Relaxed point defects in NiCuAl2 (P4/mmm)

Each is one defect in a periodic cell, named by the atoms that it adds and removes. Nearby atoms may have rearranged, and its site needn't be the most stable one. Unless it was free, the lattice is the bulk crystal's, which may come from another functional.

One interstitial H atom (Al8Cu4HNi4), relaxed in r2SCAN with the lattice free:
17
Lattice="5.8684 0 0 0 5.8708 0 -2.9342 -2.9354 5.7978" pbc="T T T"
Al 1.47 1.476 1.393
Al 4.404 1.5 1.408
Al 4.404 4.333 1.408
Al 1.47 4.357 1.393
Cu -0.025 -0.019 2.842
Cu 2.964 -0.019 2.842
Cu 0.03 2.916 2.936
Cu 2.91 2.916 2.936
Al -1.464 -1.46 4.386
Al 1.47 -1.435 4.371
Al -1.464 1.422 4.386
Al 1.47 1.397 4.371
Ni 0.013 -0.019 5.788
Ni 2.926 -0.019 5.788
Ni -2.824 2.916 5.788
Ni -0.105 2.916 5.788
H 1.47 2.916 5.788
